Relaxed structures: GaN/Al0.9375Ga0.0625N on GaN(0001)

Each layer is strained to the substrate's lattice, and an alloy is one quasirandom cell.

A superlattice of the two layers (Al23Ga25N48), relaxed in r2SCAN:
96
Lattice="6.364 0 0 -3.182 5.5114 0 0 0 30.2885" pbc="T T T"
N 0 1.837 0.645
N 3.182 1.837 0.643
N -1.591 4.593 0.643
N 1.591 4.593 0.643
Ga 1.592 0.918 1.279
Ga 4.773 0.918 1.279
Ga 0 3.675 1.279
Ga 3.182 3.674 1.279
N 1.591 0.919 3.241
N 4.773 0.919 3.241
N 0 3.674 3.241
N 3.182 3.674 3.242
Ga 0 1.837 3.865
Ga 3.182 1.837 3.866
Ga -1.591 4.593 3.866
Ga 1.591 4.593 3.866
N 0 1.837 5.829
N 3.182 1.837 5.829
N -1.591 4.593 5.829
N 1.591 4.593 5.829
Ga 1.591 0.919 6.453
Ga 4.773 0.919 6.453
Ga 0 3.674 6.453
Ga 3.182 3.674 6.453
N 1.591 0.919 8.417
N 4.773 0.919 8.417
N 0 3.674 8.417
N 3.182 3.674 8.417
Ga 0 1.837 9.042
Ga 3.182 1.837 9.042
Ga -1.591 4.593 9.042
Ga 1.591 4.593 9.042
N 0 1.837 11.006
N 3.182 1.837 11.006
N -1.591 4.593 11.006
N 1.591 4.593 11.006
Ga 1.591 0.919 11.632
Ga 4.773 0.919 11.632
Ga 0 3.674 11.632
Ga 3.182 3.674 11.632
N 1.591 0.918 13.596
N 4.773 0.918 13.596
N 0 3.675 13.596
N 3.182 3.674 13.596
Ga 0 1.837 14.225
Ga 3.182 1.837 14.226
Ga -1.591 4.593 14.226
Ga 1.591 4.593 14.226
N 0 1.837 16.192
N 3.182 1.837 16.197
N -1.591 4.593 16.197
N 1.591 4.593 16.197
Al 1.59 0.919 16.748
Al 4.774 0.919 16.748
Al 0 3.673 16.748
Al 3.182 3.674 16.748
N 1.589 0.92 18.639
N 4.775 0.92 18.639
N 0 3.672 18.639
N 3.182 3.674 18.644
Al 0 1.837 19.208
Al 3.182 1.834 19.199
Al -1.588 4.594 19.199
Al 1.588 4.594 19.199
N 0 1.837 21.107
N 3.182 1.796 21.089
N -1.555 4.614 21.089
N 1.555 4.614 21.089
Al 1.591 0.919 21.673
Al 4.773 0.919 21.673
Al 0 3.674 21.673
Ga 3.182 3.674 21.676
N 1.591 0.919 23.569
N 4.773 0.919 23.569
N 0 3.674 23.569
N 3.182 3.674 23.627
Al 0 1.837 24.135
Al 3.182 1.83 24.144
Al -1.585 4.596 24.144
Al 1.585 4.596 24.144
N 0 1.837 26.028
N 3.182 1.834 26.034
N -1.588 4.594 26.034
N 1.588 4.594 26.034
Al 1.591 0.919 26.595
Al 4.773 0.919 26.595
Al 0 3.674 26.595
Al 3.182 3.674 26.589
N 1.59 0.919 28.484
N 4.774 0.919 28.484
N 0 3.673 28.484
N 3.182 3.674 28.481
Al 0 1.837 29.044
Al 3.182 1.837 29.04
Al -1.591 4.593 29.04
Al 1.591 4.593 29.04
